Relaxed structures from a DFT study of these cases:
- Mo(CO)6 adsorbed on a full inhibitor layer of butanal (bound by butanal → C4H7O* + ½ H2; 5.9 per nm²) on bare Mo(110)
- the reaction [C4H7O]* + Mo(CO)6 → [C4H7O]Mo(CO)5* + CO at a full inhibitor layer of butanal (bound by butanal → C4H7O* + ½ H2; 5.9 per nm²) on bare Mo(110)
- the reaction Mo(CO)6 → Mo(CO)5* + CO* at a full inhibitor layer of butanal (bound by butanal → C4H7O* + ½ H2; 5.9 per nm²) on bare Mo(110)
- Mo(CO)6 adsorbed on a full inhibitor layer of butanal (bound by butanal → C4H7O* + ½ H2; 5.9 per nm²), less one molecule per cell, on bare Mo(110)
- the reaction Mo(CO)6 → Mo(CO)5* + CO* at a full inhibitor layer of butanal (bound by butanal → C4H7O* + ½ H2; 5.9 per nm²), less one molecule per cell, on bare Mo(110)
- the reaction [C4H7O]* + Mo(CO)6 → [C4H7O]Mo(CO)5* + CO at a full inhibitor layer of butanal (bound by butanal → C4H7O* + ½ H2; 5.9 per nm²), less one molecule per cell, on bare Mo(110)

They can include metastable forms and reference structures, such as a clean host or a free molecule. Learned potentials proposed many of the starting structures, and made any amorphous part.

A slab (C38H56Mo89O14), relaxed in r2SCAN+rVV10 with the first 44 atoms held:
197
Lattice="12.9631 0 0 -6.1003 11.8623 0 0 0 30" pbc="T T F"
Mo 6.482 0 6
Mo 9.15 0.539 6
Mo 11.819 1.078 6
Mo 1.525 1.618 6
Mo 4.194 2.157 6
Mo 6.863 2.696 6
Mo 9.532 3.235 6
Mo -0.762 3.774 6
Mo 1.906 4.314 6
Mo 4.575 4.853 6
Mo 7.244 5.392 6
Mo -3.05 5.931 6
Mo -0.381 6.47 6
Mo 2.288 7.01 6
Mo 4.957 7.549 6
Mo 7.625 8.088 6
Mo -2.669 8.627 6
Mo 0 9.166 6
Mo 2.669 9.706 6
Mo 5.338 10.245 6
Mo -4.957 10.784 6
Mo -2.288 11.323 6
Mo 0 0 8.223
Mo 2.669 0.539 8.223
Mo 5.338 1.078 8.223
Mo 8.007 1.618 8.223
Mo 10.676 2.157 8.223
Mo 0.381 2.696 8.223
Mo 3.05 3.235 8.223
Mo 5.719 3.774 8.223
Mo 8.388 4.314 8.223
Mo -1.906 4.853 8.223
Mo 0.763 5.392 8.223
Mo 3.431 5.931 8.223
Mo 6.1 6.47 8.223
Mo 8.769 7.01 8.223
Mo -1.525 7.549 8.223
Mo 1.144 8.088 8.223
Mo 3.813 8.627 8.223
Mo 6.482 9.166 8.223
Mo -3.813 9.706 8.223
Mo -1.144 10.245 8.223
Mo 1.525 10.784 8.223
Mo 4.194 11.323 8.223
Mo 11.815 1.081 10.441
Mo 1.517 1.597 10.434
Mo 4.179 2.163 10.446
Mo 9.553 3.238 10.4
Mo -0.716 3.763 10.424
Mo 9.902 5.926 10.419
Mo -2.655 8.628 10.446
Mo 0.001 9.187 10.419
Mo -4.963 10.765 10.402
Mo 6.476 0.003 10.474
Mo 9.13 0.528 10.492
Mo 6.871 2.693 10.512
Mo 1.902 4.316 10.486
Mo 4.597 4.852 10.49
Mo 7.245 5.389 10.495
Mo -0.38 6.481 10.455
Mo 2.286 7.021 10.46
Mo 4.958 7.551 10.496
Mo 7.632 8.092 10.458
Mo 2.674 9.722 10.462
Mo 5.309 10.228 10.455
Mo -2.301 11.321 10.462
Mo -0.017 0.057 12.537
Mo 2.684 0.515 12.553
Mo 7.981 1.761 12.623
Mo 10.694 2.19 12.552
Mo 2.996 3.138 12.551
Mo -1.965 4.892 12.608
Mo 3.446 5.968 12.626
Mo 8.802 7.026 12.605
Mo -1.482 7.551 12.556
Mo 1.132 8.01 12.616
Mo 6.521 9.113 12.629
Mo -1.145 10.186 12.616
Mo 5.287 1.054 12.709
Mo 0.347 2.673 12.729
Mo 5.572 3.809 12.698
Mo 8.475 4.315 12.709
Mo 6.247 6.521 12.705
Mo 3.739 8.595 12.746
Mo -3.806 9.648 12.673
Mo 1.543 10.732 12.671
Mo 4.249 11.405 12.718
Mo 0.762 5.373 12.756
O 3.864 4.343 14.039
O 7.156 0.454 14.06
O 3.113 10.466 14.238
O 10.574 0.917 14.321
O 6.226 5.061 14.299
C -2.53 5.682 14.335
O 3.622 7.204 14.35
O -3.862 8.395 14.332
O 0.944 3.922 14.404
C 11.769 0.255 14.531
C -0.008 1.103 14.518
H -0.438 10.447 14.51
C 1.189 6.981 14.638
C 2.384 7.808 14.562
C 7.899 9.024 14.59
C -1.044 11.417 14.646
C 5.956 0.659 14.732
H -0.391 2.121 14.724
C 7.517 4.764 14.678
C 6.683 8.211 14.694
H 6.972 2.763 14.752
C 7.874 3.377 14.782
H 1.504 5.946 14.823
H 6.997 7.157 14.775
H 1.786 0.003 14.901
H 2.452 8.612 15.285
H -4.966 9.835 15.313
H 5.623 11.335 15.283
C 1.173 0.767 15.404
C 3.896 4.352 15.415
H 7.981 5.483 15.353
O -2.776 6.022 15.448
H 1.794 1.666 15.456
H 3.915 2.302 15.55
H -1.467 3.662 15.528
H -0.086 8.493 15.466
H 6.008 1.33 15.583
H 9.528 2.236 15.614
H -0.722 6.878 15.635
H -2.749 10.487 15.581
C 3.137 10.699 15.582
C 0.578 4.065 15.707
C 0.197 7.459 15.692
H 4.765 8.348 15.715
H 3.915 5.354 15.829
C -2.025 11.277 15.794
H 3.519 0.345 15.894
C 8.811 2.999 15.917
C 5.817 8.545 15.905
H 1.105 10.444 15.985
H 4.123 10.88 15.981
C 3.907 3.227 16.12
H 5.906 9.616 16.114
C -0.652 3.906 16.204
H 9.379 3.886 16.209
H 1.416 4.327 16.354
C 2.088 10.635 16.401
C 0.855 0.289 16.818
H -5.74 11.177 16.83
H 7.609 1.483 16.876
H 6.166 6.678 16.935
C 7.997 2.478 17.102
C 0.769 7.386 17.105
C 6.27 7.75 17.126
H -0.79 10.045 17.103
C -1.337 10.99 17.129
H 1.758 7.848 17.166
O -2.935 8.417 17.237
H 0.194 0.999 17.31
H 7.156 3.138 17.325
H 1.765 0.196 17.414
H 0.867 6.35 17.437
H 7.321 7.944 17.355
H -0.632 11.783 17.386
H 10.919 2.16 17.546
C 3.877 3.135 17.61
C -1.01 4.064 17.648
H -1.849 4.812 17.653
H 0.121 7.904 17.813
H 4.723 2.522 17.946
H 2.984 2.563 17.903
C -2.701 7.548 17.942
C 2.19 10.779 17.888
H -2.075 10.918 17.93
H 10.137 0.052 18.015
H 8.604 2.393 18.006
H 5.677 7.99 18.013
H 4.803 5.03 18.113
H 3.041 5.093 18.057
H -0.168 4.474 18.213
H 4.256 10.17 18.179
H 1.542 11.601 18.217
C 11.464 2.755 18.28
C 3.894 4.471 18.34
H 1.759 9.885 18.356
C 3.595 11.004 18.427
H -0.652 2.166 18.631
O 7.509 5.163 18.798
C 8.611 5.447 18.935
H 10.806 2.926 19.131
H 3.854 4.323 19.419
Mo -2.471 6.098 19.377
H 3.578 11.103 19.513
C -0.663 6.814 20.025
O 0.3 7.236 20.478
C -3.311 7.336 20.608
C -2.396 4.74 20.898
O -3.82 8.082 21.324
O 10.561 4.035 21.8

A slab (C32H56Mo88O8), relaxed in r2SCAN+rVV10 with the first 44 atoms held:
184
Lattice="12.9631 0 0 -6.1003 11.8623 0 0 0 27.5" pbc="T T F"
Mo 6.482 0 6
Mo 9.15 0.539 6
Mo 11.819 1.078 6
Mo 1.525 1.618 6
Mo 4.194 2.157 6
Mo 6.863 2.696 6
Mo 9.532 3.235 6
Mo -0.762 3.774 6
Mo 1.906 4.314 6
Mo 4.575 4.853 6
Mo 7.244 5.392 6
Mo -3.05 5.931 6
Mo -0.381 6.47 6
Mo 2.288 7.01 6
Mo 4.957 7.549 6
Mo 7.625 8.088 6
Mo -2.669 8.627 6
Mo 0 9.166 6
Mo 2.669 9.706 6
Mo 5.338 10.245 6
Mo -4.957 10.784 6
Mo -2.288 11.323 6
Mo 0 0 8.223
Mo 2.669 0.539 8.223
Mo 5.338 1.078 8.223
Mo 8.007 1.618 8.223
Mo 10.676 2.157 8.223
Mo 0.381 2.696 8.223
Mo 3.05 3.235 8.223
Mo 5.719 3.774 8.223
Mo 8.388 4.314 8.223
Mo -1.906 4.853 8.223
Mo 0.763 5.392 8.223
Mo 3.431 5.931 8.223
Mo 6.1 6.47 8.223
Mo 8.769 7.01 8.223
Mo -1.525 7.549 8.223
Mo 1.144 8.088 8.223
Mo 3.813 8.627 8.223
Mo 6.482 9.166 8.223
Mo -3.813 9.706 8.223
Mo -1.144 10.245 8.223
Mo 1.525 10.784 8.223
Mo 4.194 11.323 8.223
Mo 9.532 3.259 10.409
Mo 9.9 5.898 10.428
Mo 7.636 8.094 10.448
Mo -2.653 8.614 10.442
Mo 0.003 9.177 10.405
Mo 5.312 10.244 10.444
Mo -4.958 10.773 10.414
Mo 0.369 11.854 10.436
Mo 9.131 0.527 10.483
Mo 11.818 1.074 10.47
Mo 1.528 1.588 10.451
Mo 4.186 2.186 10.45
Mo 6.872 2.702 10.48
Mo -0.752 3.763 10.488
Mo 1.904 4.306 10.493
Mo 4.601 4.852 10.475
Mo 7.25 5.393 10.473
Mo -0.38 6.452 10.476
Mo 2.294 7.017 10.45
Mo 4.959 7.553 10.474
Mo 2.673 9.713 10.465
Mo -2.302 11.315 10.452
Mo 8.004 1.668 12.525
Mo 10.604 2.166 12.548
Mo -1.521 7.538 12.517
Mo 12.922 0.072 12.631
Mo 2.678 0.52 12.565
Mo 5.273 1.057 12.634
Mo 2.992 3.165 12.606
Mo -1.942 4.754 12.638
Mo 3.465 5.896 12.61
Mo 6.192 6.578 12.639
Mo 8.787 6.942 12.607
Mo 1.131 7.998 12.616
Mo 6.515 9.156 12.597
Mo -1.15 10.184 12.579
Mo 5.772 3.803 12.706
Mo 8.37 4.339 12.73
Mo 0.759 5.413 12.701
Mo 3.753 8.577 12.718
Mo -3.829 9.636 12.668
Mo 1.521 10.701 12.657
Mo 0.454 2.667 12.764
Mo 4.239 11.36 12.764
O 7.071 0.453 13.997
O 4.055 4.278 14.06
O -0.398 4.316 14.153
O 10.419 0.957 14.32
O 3.645 7.167 14.308
O -3.908 8.292 14.295
O 2.997 10.52 14.289
C 11.608 0.285 14.548
C 7.874 8.977 14.55
H -0.697 10.519 14.493
C -1.198 11.561 14.501
C 1.216 6.942 14.617
C 2.421 7.759 14.568
C 6.62 8.225 14.617
C 5.89 0.718 14.669
C -0.142 1.12 14.65
H 6.888 7.149 14.691
H -0.508 2.151 14.791
H 1.502 5.883 14.802
H 6.444 3.531 14.893
C 7.524 3.812 14.854
H -3.318 11.475 14.85
H 8.356 1.793 15.19
H 2.504 8.558 15.299
H -4.944 9.76 15.29
H 5.43 11.37 15.31
C 4.006 4.376 15.43
H -0.004 8.508 15.413
C -2.382 11.608 15.428
H 5.95 1.408 15.502
C -0.316 4.296 15.522
H -0.761 6.939 15.488
H 5.022 9.39 15.523
C 7.651 5.059 15.612
C 0.195 7.454 15.628
C 2.9 10.8 15.614
C 8.313 2.765 15.676
H 2.592 2.878 15.651
H 9.357 3.089 15.74
H 1.662 1.262 15.81
H 4.692 5.117 15.827
H 8.703 5.343 15.84
C 5.686 8.563 15.784
H 0.873 10.37 15.845
H -5.161 11.541 15.809
C 0.706 0.745 15.857
H 3.671 0.742 15.876
H 0.671 4.018 15.889
H -2.279 4.881 15.862
H 5.038 7.702 15.931
O 6.743 5.739 16.078
H -2.367 9.536 16.067
H 3.826 11.11 16.081
C 3.211 3.609 16.17
C -1.336 4.589 16.322
C 1.79 10.665 16.344
C -2.344 10.535 16.511
H 6.695 2.255 17.047
C 7.732 2.6 17.081
C 0.685 7.308 17.067
C 6.401 8.86 17.102
H 6.909 9.828 17.101
H -1.433 10.628 17.11
C 0.027 1.046 17.191
H 1.604 7.878 17.22
H -3.2 10.625 17.185
H 12.01 0.564 17.257
H -0.126 2.118 17.317
H 0.903 6.263 17.299
H 7.138 8.083 17.315
H 7.719 3.545 17.628
H 8.304 1.877 17.665
C 3.154 3.681 17.661
C -1.233 4.598 17.812
H -0.059 7.672 17.78
C 1.709 10.894 17.82
H 5.681 8.876 17.925
H 0.627 0.686 18.031
H 2.863 1.554 18.01
H 2.139 3.956 17.982
H 3.814 4.481 18.009
H 1.005 11.715 18.015
H 9.61 0.22 18.111
H 4.551 2.067 18.064
H 10.697 2.712 18.143
H -0.232 4.27 18.11
H -1.332 5.629 18.17
C 3.531 2.357 18.329
H 9.672 4.136 18.294
H 1.246 10.014 18.284
H 3.735 10.356 18.381
C 10.667 3.744 18.498
C 3.034 11.184 18.512
H 3.471 2.431 19.416
H 10.813 3.739 19.58
H 2.887 11.338 19.581

A slab (C38H56Mo89O14), relaxed in r2SCAN+rVV10 with the first 44 atoms held:
197
Lattice="12.9631 0 0 -6.1003 11.8623 0 0 0 30" pbc="T T F"
Mo 6.482 0 6
Mo 9.15 0.539 6
Mo 11.819 1.078 6
Mo 1.525 1.618 6
Mo 4.194 2.157 6
Mo 6.863 2.696 6
Mo 9.532 3.235 6
Mo -0.762 3.774 6
Mo 1.906 4.314 6
Mo 4.575 4.853 6
Mo 7.244 5.392 6
Mo -3.05 5.931 6
Mo -0.381 6.47 6
Mo 2.288 7.01 6
Mo 4.957 7.549 6
Mo 7.625 8.088 6
Mo -2.669 8.627 6
Mo 0 9.166 6
Mo 2.669 9.706 6
Mo 5.338 10.245 6
Mo -4.957 10.784 6
Mo -2.288 11.323 6
Mo 0 0 8.223
Mo 2.669 0.539 8.223
Mo 5.338 1.078 8.223
Mo 8.007 1.618 8.223
Mo 10.676 2.157 8.223
Mo 0.381 2.696 8.223
Mo 3.05 3.235 8.223
Mo 5.719 3.774 8.223
Mo 8.388 4.314 8.223
Mo -1.906 4.853 8.223
Mo 0.763 5.392 8.223
Mo 3.431 5.931 8.223
Mo 6.1 6.47 8.223
Mo 8.769 7.01 8.223
Mo -1.525 7.549 8.223
Mo 1.144 8.088 8.223
Mo 3.813 8.627 8.223
Mo 6.482 9.166 8.223
Mo -3.813 9.706 8.223
Mo -1.144 10.245 8.223
Mo 1.525 10.784 8.223
Mo 4.194 11.323 8.223
Mo 1.531 1.591 10.447
Mo 9.526 3.258 10.411
Mo 9.902 5.898 10.427
Mo 2.295 7.02 10.449
Mo -2.652 8.615 10.442
Mo 0.005 9.178 10.406
Mo -4.96 10.769 10.412
Mo 0.366 11.856 10.439
Mo 9.127 0.523 10.479
Mo 11.817 1.074 10.462
Mo 4.191 2.189 10.46
Mo 6.863 2.7 10.488
Mo -0.75 3.764 10.483
Mo 1.908 4.31 10.488
Mo 4.599 4.854 10.472
Mo 7.252 5.388 10.478
Mo -0.38 6.453 10.476
Mo 4.963 7.553 10.473
Mo 7.636 8.098 10.453
Mo 2.675 9.712 10.461
Mo 5.314 10.237 10.454
Mo -2.302 11.317 10.453
Mo 2.67 0.523 12.544
Mo 7.997 1.656 12.518
Mo 10.608 2.164 12.526
Mo -1.518 7.535 12.517
Mo 12.924 0.074 12.613
Mo 3.009 3.174 12.603
Mo -1.939 4.757 12.63
Mo 3.474 5.9 12.609
Mo 6.186 6.582 12.628
Mo 8.79 6.94 12.605
Mo 1.135 7.993 12.619
Mo 6.55 9.141 12.618
Mo -1.144 10.177 12.573
Mo 5.264 1.045 12.676
Mo 0.442 2.676 12.74
Mo 5.78 3.808 12.73
Mo 8.342 4.366 12.729
Mo 0.758 5.418 12.696
Mo 3.739 8.585 12.726
Mo -3.824 9.637 12.684
Mo 1.527 10.703 12.66
Mo 4.24 11.364 12.759
O 7.055 0.443 14.001
O 4.038 4.326 14.062
O -0.38 4.34 14.156
O 10.436 0.961 14.307
O 3.666 7.165 14.312
O -3.877 8.253 14.297
O 3.014 10.511 14.285
C 11.63 0.304 14.54
H -0.583 10.466 14.45
C -1.165 11.468 14.523
C -0.133 1.162 14.6
C 1.235 6.922 14.615
C 2.435 7.75 14.57
C 7.913 8.927 14.589
C 5.879 0.668 14.711
H -0.525 2.182 14.748
C 6.657 8.177 14.654
H 1.526 5.865 14.798
H 6.893 7.094 14.792
H 8.417 1.926 14.866
C 7.412 3.857 14.901
H -3.249 11.136 14.884
H 6.432 3.346 15.002
H 9.502 3.247 15.134
H 4.85 9.246 15.206
H 2.509 8.542 15.31
H -4.89 9.693 15.344
H 5.455 11.405 15.314
C 8.512 2.872 15.4
C 3.865 4.329 15.428
H -0.013 8.47 15.388
H 3.506 2.313 15.47
C -0.259 4.26 15.522
H -0.743 6.889 15.487
C -2.335 11.346 15.466
H 5.96 1.308 15.585
H 1.72 1.417 15.622
C 0.204 7.424 15.621
C 2.917 10.789 15.618
C 0.809 0.83 15.744
C 5.632 8.66 15.692
H -4.989 11.648 15.66
H 0.897 10.359 15.803
H 0.755 4.03 15.852
H -2.254 4.664 15.917
C 7.425 4.916 15.904
H 4.011 5.304 15.884
H 3.595 0.442 15.956
H 8.372 5.486 16.004
C 3.568 3.212 16.08
H 5.12 7.776 16.071
H -2.127 9.267 16.056
H 3.845 11.091 16.09
C 1.796 10.66 16.33
C -1.287 4.409 16.351
C -2.173 10.255 16.52
H 6.63 10.41 16.537
O 6.523 5.115 16.734
C 8.483 2.552 16.891
C 6.178 9.474 16.857
C 0.217 1.081 17.13
H 9.182 1.741 17.103
C 0.69 7.316 17.064
H -1.261 10.409 17.104
H 12.2 0.611 17.242
H 7.489 2.247 17.225
H 1.635 7.844 17.199
H -3.018 10.257 17.212
H 0.088 2.146 17.308
H 0.849 6.273 17.35
H 6.933 8.932 17.417
H 8.782 3.413 17.491
H 5.37 9.728 17.544
C 3.383 3.094 17.552
H 4.413 1.181 17.722
H 2.382 2.701 17.766
C -1.208 4.274 17.836
H -0.033 7.752 17.757
C 1.644 10.923 17.795
H 0.866 0.681 17.913
H 1.02 11.819 17.924
H 3.431 4.087 18.008
H 5.423 2.587 18.079
H -1.649 3.313 18.135
H 9.669 0.006 18.206
C 4.421 2.167 18.192
H -0.162 4.242 18.156
H 9.955 5.377 18.248
H 1.053 10.107 18.228
H -1.561 6.368 18.304
O -3.968 7.931 18.346
C 8.121 7.189 18.417
O 3.98 7.673 18.441
C 4.978 7.112 18.508
C -1.961 5.387 18.552
H 3.498 10.143 18.585
C 2.929 11.073 18.595
Mo 6.589 5.911 18.89
H 4.226 2.03 19.255
C 7.877 4.492 19.592
H -1.928 5.259 19.634
H 2.704 11.316 19.633
C 5.182 4.794 19.834
O 8.497 3.699 20.142
O 4.44 4.283 20.548
C 6.747 6.752 20.645
O 6.863 7.274 21.668
C 3.597 7.2 21.92
O 3.705 6.709 22.927

A slab (C37H56Mo89O13), relaxed in r2SCAN+rVV10 with the first 44 atoms held:
195
Lattice="12.9631 0 0 -6.1003 11.8623 0 0 0 30" pbc="T T F"
Mo 6.482 0 6
Mo 9.15 0.539 6
Mo 11.819 1.078 6
Mo 1.525 1.618 6
Mo 4.194 2.157 6
Mo 6.863 2.696 6
Mo 9.532 3.235 6
Mo -0.762 3.774 6
Mo 1.906 4.314 6
Mo 4.575 4.853 6
Mo 7.244 5.392 6
Mo -3.05 5.931 6
Mo -0.381 6.47 6
Mo 2.288 7.01 6
Mo 4.957 7.549 6
Mo 7.625 8.088 6
Mo -2.669 8.627 6
Mo 0 9.166 6
Mo 2.669 9.706 6
Mo 5.338 10.245 6
Mo -4.957 10.784 6
Mo -2.288 11.323 6
Mo 0 0 8.223
Mo 2.669 0.539 8.223
Mo 5.338 1.078 8.223
Mo 8.007 1.618 8.223
Mo 10.676 2.157 8.223
Mo 0.381 2.696 8.223
Mo 3.05 3.235 8.223
Mo 5.719 3.774 8.223
Mo 8.388 4.314 8.223
Mo -1.906 4.853 8.223
Mo 0.763 5.392 8.223
Mo 3.431 5.931 8.223
Mo 6.1 6.47 8.223
Mo 8.769 7.01 8.223
Mo -1.525 7.549 8.223
Mo 1.144 8.088 8.223
Mo 3.813 8.627 8.223
Mo 6.482 9.166 8.223
Mo -3.813 9.706 8.223
Mo -1.144 10.245 8.223
Mo 1.525 10.784 8.223
Mo 4.194 11.323 8.223
Mo 1.531 1.591 10.446
Mo 9.527 3.258 10.411
Mo 9.903 5.899 10.427
Mo 2.294 7.019 10.449
Mo -2.653 8.614 10.442
Mo 0.006 9.178 10.406
Mo -4.96 10.769 10.412
Mo 0.367 11.856 10.44
Mo 9.127 0.523 10.479
Mo 11.817 1.075 10.462
Mo 4.191 2.19 10.46
Mo 6.863 2.699 10.488
Mo -0.749 3.764 10.483
Mo 1.907 4.31 10.488
Mo 4.599 4.853 10.471
Mo 7.253 5.387 10.477
Mo -0.38 6.454 10.476
Mo 4.963 7.554 10.473
Mo 7.637 8.097 10.453
Mo 2.674 9.712 10.461
Mo 5.314 10.237 10.454
Mo -2.302 11.317 10.453
Mo 2.67 0.523 12.544
Mo 7.998 1.655 12.518
Mo 10.608 2.165 12.526
Mo -1.518 7.536 12.516
Mo -0.038 0.074 12.613
Mo 3.009 3.175 12.603
Mo -1.937 4.757 12.63
Mo 3.476 5.899 12.608
Mo 6.187 6.581 12.628
Mo 8.791 6.939 12.605
Mo 1.137 7.991 12.621
Mo 6.548 9.14 12.619
Mo -1.144 10.176 12.572
Mo 5.264 1.046 12.676
Mo 0.442 2.675 12.74
Mo 5.78 3.807 12.73
Mo 8.342 4.368 12.728
Mo 0.758 5.417 12.697
Mo 3.742 8.585 12.725
Mo -3.825 9.636 12.684
Mo 1.528 10.703 12.66
Mo 4.242 11.364 12.759
O 7.054 0.442 14.001
O 4.039 4.325 14.062
O -0.381 4.34 14.157
O 10.436 0.962 14.308
O 3.671 7.166 14.31
O -3.878 8.252 14.297
O 3.016 10.51 14.283
H -0.58 10.465 14.449
C 11.631 0.304 14.54
C -1.165 11.467 14.524
C -0.132 1.161 14.601
C 1.24 6.92 14.616
C 2.439 7.749 14.568
C 7.911 8.925 14.59
C 5.878 0.667 14.711
H -0.523 2.181 14.75
C 6.654 8.174 14.655
H 1.532 5.863 14.796
H 6.893 7.091 14.784
H 8.414 1.933 14.861
C 7.406 3.862 14.898
H -3.247 11.127 14.887
H 6.428 3.35 15.002
H 9.498 3.255 15.127
H 4.84 9.222 15.229
H 2.513 8.541 15.307
H -4.893 9.691 15.343
H 5.455 11.405 15.313
C 8.509 2.878 15.395
C 3.865 4.324 15.428
H 0.001 8.468 15.401
H 3.519 2.306 15.464
C -0.259 4.259 15.523
H -0.733 6.888 15.501
C -2.332 11.34 15.468
H 5.96 1.307 15.585
H 1.723 1.414 15.62
C 0.216 7.421 15.63
C 2.921 10.789 15.617
C 0.811 0.828 15.743
C 5.635 8.646 15.705
H -4.988 11.645 15.658
H 0.899 10.363 15.805
H 0.755 4.028 15.851
H -2.253 4.662 15.923
C 7.423 4.924 15.899
H 4.005 5.298 15.886
H 3.595 0.436 15.959
H 8.37 5.494 15.993
C 3.576 3.204 16.077
H 5.14 7.756 16.094
H -2.119 9.262 16.056
H 3.849 11.089 16.088
C 1.8 10.663 16.33
C -1.286 4.408 16.353
C -2.165 10.249 16.521
H 6.622 10.409 16.533
O 6.524 5.125 16.732
C 8.484 2.559 16.885
C 6.189 9.468 16.861
C 0.221 1.079 17.129
H 9.19 1.754 17.096
C 0.711 7.308 17.069
H -1.252 10.405 17.103
H 12.202 0.613 17.241
H 7.493 2.245 17.221
H 1.661 7.83 17.198
H -3.008 10.249 17.216
H 0.095 2.144 17.309
H 0.866 6.263 17.352
H 6.961 8.936 17.408
C 3.394 3.079 17.55
H 8.777 3.423 17.484
H 5.39 9.711 17.561
H 4.436 1.172 17.713
H 2.395 2.68 17.764
C -1.202 4.274 17.838
H -0.004 7.746 17.768
C 1.653 10.927 17.795
H 0.869 0.675 17.912
H 1.017 11.815 17.926
H 3.436 4.071 18.008
H 5.438 2.584 18.071
H -1.643 3.314 18.141
H 9.665 0.041 18.195
C 4.438 2.157 18.185
H -0.154 4.241 18.155
H 1.075 10.105 18.234
H 9.965 5.381 18.255
H -1.548 6.37 18.303
C 8.134 7.192 18.435
O -3.955 7.933 18.371
O 4.003 7.707 18.549
C -1.95 5.39 18.555
C 4.997 7.13 18.562
H 3.526 10.177 18.567
C 2.942 11.096 18.586
Mo 6.599 5.912 18.896
H 4.247 2.018 19.248
C 7.881 4.482 19.591
H -1.912 5.264 19.638
H 2.721 11.332 19.627
C 5.187 4.788 19.826
O 8.499 3.687 20.141
O 4.443 4.276 20.536
C 6.749 6.728 20.665
O 6.856 7.233 21.695
